Relaxed structures from a DFT study of an O vacancy near the interface of amorphous Al2O3 on amorphous InGaZn4O7

They can include metastable forms and reference structures, such as a clean host or a free molecule. Learned potentials proposed many of the starting structures, and made any amorphous part.

A reaction's end (Al52Ga11HIn11O154Zn44, charge +1), relaxed in HSE06:
273
Lattice="11 0 0 0 11 0 0 0 25.5228" pbc="T T T"
Al 3.632 1.347 0.025
Zn 3.584 4.384 0.039
Zn 0.567 1.343 0.167
O 5.528 3.882 0.16
O 8.573 7.766 0.173
Al 10.701 4.592 0.323
Zn 2.276 6.951 0.319
Zn 10.533 7.908 0.416
Zn 5.101 8.64 0.362
Ga 6.655 0.501 0.495
O 7.014 9.732 0.571
In 7.587 5.834 0.654
O 3.21 8.831 0.761
Zn 8.627 2.308 1.397
O 3.007 5.612 1.422
O 6.022 7.207 1.416
O 3.972 1.864 1.684
O 10.44 1.561 1.811
O 7.777 3.988 2.049
O 6.883 1.361 2.103
O 10.876 4.485 2.105
O 0.863 7.609 2.095
In 7.747 8.456 2.109
In 5.736 3.196 2.251
Zn 4.472 6.528 2.368
Zn 1.365 5.713 2.551
O 8.668 6.596 2.556
Zn 2.369 8.891 2.584
Zn 10.685 10.904 2.769
Ga 3.064 0.966 3.027
O 9.53 9.357 2.965
O 1.677 10.687 3.027
Zn 0.333 2.805 3.143
O 4.886 4.877 3.296
Zn 10.485 7.686 3.524
In 8.93 4.83 3.633
O 3.796 7.915 3.614
O 6.957 9.574 3.648
O 4.396 0.017 3.846
Zn 6.314 0.637 3.848
O 2.179 2.442 3.785
O 5.549 2.534 4.353
O 1.951 5.468 4.436
Zn 5.277 8.949 4.44
In 3.438 3.868 4.592
Ga 8.641 9.994 4.609
O 10.205 3.415 4.67
O 10.275 0.159 4.78
Zn 5.759 5.726 4.827
O 0.934 8.403 4.862
O 9.944 6.334 5.035
Zn 2.612 7.312 5.067
Zn 1.072 10.361 5.054
O 7.575 5.015 5.282
O 7.663 0.405 5.375
O 6.348 7.368 5.577
Zn 4.245 0.483 5.726
In 0.373 4.844 5.723
O 8.916 8.644 5.843
Zn 9.398 1.514 5.946
Ga 8.127 6.86 5.921
O 4.624 4.636 6.059
O 2.385 0.201 6.209
In 6.437 3.223 6.164
O 5.042 9.733 6.208
In 10.768 7.982 6.578
O 1.749 3.559 6.669
O 3.239 7.704 6.849
Zn 6.603 10.779 6.908
O 5.362 1.45 7.034
Zn 1.468 1.635 7.014
O 8.179 2.469 7.138
Zn 5.304 8.107 7.226
O 0.522 6.171 7.412
Zn 2.781 9.58 7.434
O 10.667 1.43 7.62
O 0.784 9.366 7.653
O 8.658 6.87 7.766
Zn 4.644 5.11 7.935
O 6.217 4.034 8.181
Zn 2.267 6.811 8.233
Zn 9.679 2.85 8.547
Ga 1.918 3.808 8.509
O 6.721 9.633 8.461
Zn 4.214 1.191 8.585
O 5.558 6.737 8.554
Zn 0.013 10.795 8.665
Zn 6.962 2.347 8.765
Zn 7.274 5.61 8.806
O 2.525 2.104 8.903
Zn 10.212 5.729 8.933
O 3.835 10.296 8.953
O 3.067 5.104 9.07
In 8.271 8.488 9.143
O 0.356 4.008 9.42
O 8.758 4.467 9.355
O 9.454 10.102 9.714
O 5.663 1.438 9.946
O 2.396 7.676 9.903
O 8.514 2.04 10.081
Zn 5.664 10.237 10.087
O 10.441 7.1 10.287
O 1.135 10.962 10.29
Zn 5.458 7.197 10.415
O 7.468 7.085 10.47
In 2.798 9.6 10.673
Ga 8.514 0.362 10.811
In 2.127 1.683 10.985
Ga 8.411 3.678 11.086
Zn 3.412 5.111 11.096
Ga 1.079 7.247 11.077
O 4.731 8.768 11.249
Ga 5.378 2.507 11.396
O 6.577 3.965 11.388
Zn 0.374 4.398 11.381
Zn 10.744 9.967 11.416
O 7.115 10.397 11.391
O 3.678 3.208 11.477
H 4.797 6.014 11.626
Zn 8.978 6.977 11.72
O 3.481 0.291 11.805
O 9.564 4.935 11.868
O 1.186 8.804 12.042
O 0.697 2.652 12.144
O 1.717 5.751 12.05
O 9.72 0.416 12.184
O 9.412 8.661 12.659
O 8.431 2.654 12.902
Zn 6.729 5.163 12.882
Zn 7.792 9.647 13.041
O 5.602 1.656 13.134
Ga 10.162 1.968 13.115
Zn 4.749 8.156 13.055
Al 4.099 0.543 13.405
O 8.042 6.283 13.655
Zn 0.027 8.591 13.703
Zn 9.738 5.324 13.809
O 3.078 7.534 13.873
Al 2.046 6.073 14.039
Ga 7.11 2.364 14.144
Zn 1.541 2.708 14.149
Zn 4.304 3.231 14.125
O 6.38 8.375 14.119
O 2.748 4.431 14.237
O 0.262 6.687 14.236
O 3.153 1.651 14.271
O 4.253 9.977 14.321
O 0.177 1.242 14.406
O 10.556 3.743 14.404
O 6.195 4.048 14.373
O 7.225 10.701 14.621
O 1.26 9.635 14.834
Al 7.581 7.358 15.019
Al 2.86 8.912 14.968
Al 5.817 9.815 15.294
Al 0.384 0.011 15.556
O 7.816 1.902 15.796
O 9.07 7.835 15.86
Al 8.158 0.197 16.012
O 4.351 5.679 16.023
O 1.849 6.021 15.983
O 9.733 10.424 15.966
Al 10.775 3.784 16.124
Al 5.907 4.785 16.089
Al 0.218 6.723 16.069
O 4.598 3.232 16.171
Al 2.968 4.438 16.159
O 6.79 6.398 16.226
O 1.506 3.262 16.265
O 5.339 0.165 16.571
O 10.132 5.433 16.595
O 3.203 8.425 16.601
O 6.419 8.918 16.704
O 7.417 4.181 16.992
Al 9.757 8.973 16.986
O 0.929 0.551 17.051
Al 4.855 1.786 17.145
O 0.359 8.203 17.072
O 9.858 2.897 17.26
Al 3.528 6.479 17.427
Al 1.635 2.005 17.542
Al 7.977 2.558 17.548
Al 8.592 5.364 17.569
O 7.754 0.024 17.744
Al 6.434 7.461 17.801
O 3.072 4.726 17.94
Al 1.944 8.657 17.851
O 3.299 1.536 17.957
Al 6.108 10.254 18.003
O 6.185 2.357 18.218
O 5.042 6.55 18.44
O 7.802 6.604 18.56
O 2.437 7.195 18.63
O 9.501 9.442 18.677
O 2.235 10.046 18.846
O 1.106 2.944 18.932
O 8.805 1.91 19.1
Al 10.216 3.079 19.119
O 9.19 4.584 19.117
O 5.979 8.818 19.073
O 5.112 0.146 19.332
Al 8.961 0.15 19.256
Al 3.348 0.345 19.266
Al 2.522 4.186 19.5
Al 5.756 3.108 19.737
O 3.959 3.113 20.111
O 6.469 4.701 20.061
O 1.149 5.295 20.073
Al 5.204 5.935 20.089
O 0.746 8.417 20.141
Al 10.019 8.514 20.072
Al 8.191 5.636 20.162
O 10.687 0.26 20.265
Al 2.041 6.958 20.338
Al 1.194 10.151 20.428
O 9.336 7.011 20.468
O 3.583 5.581 20.639
Al 5.053 8.645 20.574
O 7.769 10.808 20.56
O 2.459 0.426 20.795
Al 6.124 0.354 20.884
O 10.549 3.032 20.951
O 3.325 8.335 20.974
O 5.919 2.078 21.157
O 5.869 7.163 21.191
Al 0.583 4.367 21.428
O 9.537 9.197 21.65
Al 10.76 1.43 21.675
O 5.305 9.989 21.658
Al 4.269 2.637 21.854
O 2.2 3.767 22.044
O 8.384 5.558 22.026
O 1.847 6.64 22.136
Al 9.037 7.304 22.193
Al 8.421 10.491 22.229
O 0.959 10.082 22.359
O 9.248 1.132 22.524
Al 3.296 5.339 22.51
Al 2.362 0.325 22.584
Al 2.99 8.072 22.742
O 3.972 1.152 22.774
O 4.725 4.087 22.82
O 1.081 1.621 22.937
O 6.847 0.33 22.978
O 10.797 4.824 22.961
O 7.644 7.94 23.01
Al 5.987 7.222 23.084
O 4.224 6.832 23.16
Al 8.966 4.592 23.339
O 10.446 7.5 23.271
O 7.569 3.388 23.397
Al 10.627 9.315 23.368
Al 5.077 10.565 23.383
Al 7.908 1.667 23.538
O 3.268 9.85 23.48
Al 0.825 6.362 23.644
Al 1.658 3.272 23.768
O 8.974 9.953 23.893
Al 6.055 4.222 24
O 2.293 5.098 24.088
O 5.767 8.873 24.084
O 6.547 5.883 24.215
O 1.943 7.877 24.204
Al 7.713 8.893 24.552
O 3.022 2.736 24.759
Al 2.128 9.573 24.994
O 5.06 0.41 25.076
O 0.401 3.17 25.086
O 9.088 4.751 25.118
O 0.308 9.545 25.077
O 8.019 1.478 25.261
O 0.362 6.159 25.415
O 2.188 0.319 25.503

A reaction's end (Al52Ga11HIn11O154Zn44, charge +1), relaxed in HSE06:
273
Lattice="11 0 0 0 11 0 0 0 25.5228" pbc="T T T"
O 2.174 0.307 -0.001
Al 3.615 1.336 0.036
Zn 3.563 4.388 0.026
Zn 0.564 1.344 0.183
O 5.512 3.883 0.166
O 8.564 7.76 0.179
Al 10.699 4.59 0.346
Zn 2.259 6.963 0.36
Zn 10.527 7.902 0.401
Zn 5.1 8.625 0.368
Ga 6.656 0.498 0.471
O 7.007 9.728 0.576
In 7.579 5.835 0.654
O 3.21 8.831 0.772
Zn 8.62 2.308 1.403
O 3.016 5.604 1.436
O 6.026 7.197 1.445
O 3.955 1.853 1.697
O 10.442 1.574 1.837
O 6.87 1.364 2.082
O 7.764 3.994 2.068
O 10.877 4.489 2.142
O 0.888 7.599 2.115
In 7.761 8.464 2.113
In 5.701 3.193 2.234
Zn 4.478 6.505 2.398
Zn 1.392 5.706 2.588
O 8.695 6.616 2.581
Zn 2.387 8.904 2.604
Zn 10.728 10.913 2.789
O 9.541 9.387 2.959
Ga 3.068 0.966 3.064
O 1.687 10.684 3.069
Zn 0.354 2.798 3.17
O 4.868 4.864 3.372
Zn 10.489 7.704 3.528
In 8.959 4.833 3.628
O 3.808 7.904 3.633
O 6.971 9.576 3.666
Zn 6.295 0.563 3.775
O 2.193 2.448 3.829
O 4.388 10.973 3.853
O 5.479 2.465 4.294
O 1.985 5.465 4.482
Zn 5.298 8.905 4.459
Ga 8.672 10.044 4.602
O 10.224 3.399 4.72
In 3.447 3.855 4.706
O 10.295 0.185 4.796
Zn 5.798 5.69 4.861
O 0.922 8.389 4.883
O 9.938 6.318 5.06
Zn 2.611 7.341 5.09
Zn 1.057 10.348 5.161
O 7.684 0.483 5.345
O 7.592 4.949 5.278
O 6.367 7.33 5.612
Zn 4.284 0.451 5.742
In 0.393 4.853 5.759
O 8.926 8.666 5.8
Zn 9.457 1.609 5.927
Ga 8.158 6.881 5.918
In 6.509 3.076 5.984
O 2.43 0.234 6.235
O 4.81 4.476 6.172
O 5.125 9.736 6.204
In 10.747 7.982 6.612
O 1.85 3.606 6.676
O 3.28 7.723 6.863
Zn 6.679 10.763 6.885
Zn 1.52 1.678 7.035
O 5.434 1.465 7.059
O 8.139 2.548 7.148
Zn 5.364 8.162 7.305
O 0.555 6.189 7.426
O 0.75 9.495 7.522
Zn 2.757 9.577 7.482
O 10.686 1.523 7.598
O 8.73 6.947 7.756
Zn 4.695 5.16 7.962
Zn 2.32 6.8 8.243
O 6.775 9.618 8.437
Ga 1.997 3.84 8.546
Zn 4.237 1.16 8.6
Zn 9.725 2.902 8.597
O 5.624 6.746 8.594
Zn 6.98 2.213 8.716
Zn 0.059 10.872 8.667
O 6.106 4.029 8.765
O 2.57 2.12 8.904
Zn 7.389 5.774 8.867
O 3.864 10.274 8.941
Zn 10.274 5.742 8.981
O 3.125 5.147 9.108
In 8.353 8.56 9.219
O 8.777 4.507 9.337
O 0.407 4.024 9.42
H 6.068 4.099 9.745
O 9.525 10.18 9.707
O 2.328 7.775 9.844
O 5.694 1.357 9.953
O 8.535 2.063 10.064
Zn 5.701 10.173 10.097
O 10.44 7.146 10.296
O 1.195 10.991 10.279
O 7.528 7.122 10.465
Zn 5.503 7.089 10.552
In 2.857 9.612 10.717
Ga 8.562 0.401 10.84
In 2.168 1.707 11.008
Ga 8.408 3.693 11.118
Ga 1.092 7.281 11.075
Zn 3.584 5.172 11.257
O 4.758 8.749 11.254
O 7.203 10.34 11.338
Ga 5.395 2.403 11.427
O 6.562 3.903 11.359
Zn 0.438 4.414 11.402
Zn 10.802 10.016 11.438
O 3.732 3.215 11.482
O 3.538 0.323 11.813
O 9.614 4.925 11.836
Zn 8.985 6.957 11.779
O 1.761 5.782 12.029
O 1.212 8.829 12.056
O 9.783 0.465 12.183
O 0.744 2.671 12.168
Zn 6.293 5.394 12.723
O 9.42 8.675 12.653
O 8.442 2.655 12.868
Zn 4.784 7.792 12.995
Zn 7.759 9.595 13.037
Ga 10.187 2.012 13.148
O 5.65 1.616 13.151
Al 4.136 0.518 13.437
O 7.961 6.228 13.576
Zn 0.023 8.581 13.705
Zn 9.622 5.255 13.796
O 3.05 7.51 13.865
Al 2.003 6.067 14.031
Ga 7.115 2.469 14.121
Zn 4.306 3.258 14.1
O 6.349 8.325 14.11
Zn 1.575 2.672 14.168
O 2.721 4.426 14.224
O 0.214 6.657 14.197
O 3.2 1.657 14.275
O 6.162 4.111 14.301
O 4.238 9.97 14.343
O 0.21 1.227 14.405
O 10.494 3.705 14.395
O 7.218 10.63 14.615
O 1.257 9.612 14.845
Al 2.873 8.897 14.946
Al 7.575 7.3 14.965
Al 5.8 9.763 15.27
Al 0.377 10.99 15.558
O 7.798 1.896 15.752
O 9.067 7.806 15.819
Al 8.135 0.188 15.977
O 4.332 5.695 16.008
O 1.793 6.004 15.957
Al 0.157 6.713 16.03
O 9.718 10.413 15.953
Al 10.75 3.769 16.112
Al 2.941 4.457 16.143
Al 5.886 4.784 16.054
O 4.604 3.246 16.156
O 1.487 3.257 16.25
O 6.808 6.378 16.224
O 5.333 0.16 16.558
O 10.09 5.41 16.568
O 3.186 8.388 16.591
O 6.388 8.902 16.707
O 7.392 4.153 16.963
Al 9.728 8.956 16.964
O 0.911 0.544 17.054
Al 4.844 1.784 17.115
O 0.328 8.18 17.061
O 9.842 2.868 17.247
Al 3.525 6.496 17.42
Al 1.619 2.002 17.529
Al 7.958 2.531 17.528
Al 8.546 5.354 17.541
O 7.742 0.03 17.721
Al 6.427 7.457 17.798
Al 1.917 8.638 17.829
O 3.287 1.534 17.937
O 3.055 4.735 17.923
Al 6.091 10.248 17.981
O 6.168 2.34 18.209
O 5.033 6.551 18.439
O 7.788 6.594 18.558
O 2.424 7.191 18.631
O 9.475 9.427 18.662
O 2.215 10.028 18.829
O 1.092 2.946 18.917
O 8.786 1.902 19.096
Al 10.197 3.071 19.103
O 9.17 4.573 19.093
O 5.983 8.819 19.077
Al 8.942 0.141 19.238
Al 3.326 0.332 19.24
O 5.088 0.13 19.319
Al 2.507 4.185 19.478
Al 5.741 3.101 19.723
O 3.944 3.116 20.099
O 6.458 4.693 20.059
O 1.144 5.288 20.079
Al 5.198 5.932 20.086
O 0.728 8.406 20.143
Al 10.001 8.506 20.06
Al 8.187 5.623 20.15
O 10.672 0.245 20.256
Al 2.033 6.955 20.338
Al 1.18 10.139 20.413
O 9.326 7 20.465
O 3.577 5.581 20.64
Al 5.047 8.643 20.57
O 7.755 10.806 20.554
O 2.444 0.417 20.778
Al 6.103 0.346 20.852
O 10.54 3.022 20.94
O 3.318 8.333 20.978
O 5.897 2.067 21.146
O 5.861 7.159 21.193
Al 0.58 4.35 21.426
O 9.521 9.184 21.647
Al 10.749 1.42 21.663
O 5.303 9.988 21.658
Al 4.247 2.635 21.842
O 2.2 3.753 22.048
O 8.387 5.542 22.026
O 1.842 6.636 22.141
Al 9.032 7.292 22.189
Al 8.407 10.486 22.223
O 0.949 10.074 22.352
O 9.239 1.124 22.518
Al 3.29 5.333 22.505
Al 2.349 0.317 22.569
Al 2.985 8.063 22.746
O 3.954 1.148 22.766
O 4.718 4.077 22.822
O 1.066 1.614 22.934
O 6.842 0.323 22.998
O 10.8 4.802 22.969
O 7.64 7.92 23.017
Al 5.98 7.213 23.082
O 4.219 6.822 23.163
Al 8.968 4.583 23.346
O 10.442 7.487 23.275
O 7.565 3.383 23.408
Al 10.617 9.306 23.358
Al 5.068 10.569 23.377
Al 7.907 1.661 23.537
O 3.258 9.846 23.483
Al 0.829 6.353 23.652
Al 1.644 3.263 23.769
O 8.966 9.942 23.89
Al 6.046 4.214 24
O 2.285 5.088 24.088
O 5.762 8.865 24.089
O 6.536 5.876 24.224
O 1.948 7.862 24.219
Al 7.702 8.886 24.548
O 3.006 2.725 24.768
Al 2.124 9.565 24.997
O 5.049 0.412 25.076
O 0.397 3.169 25.107
O 9.087 4.747 25.133
O 0.302 9.531 25.072
O 8.033 1.474 25.262
O 0.36 6.153 25.429
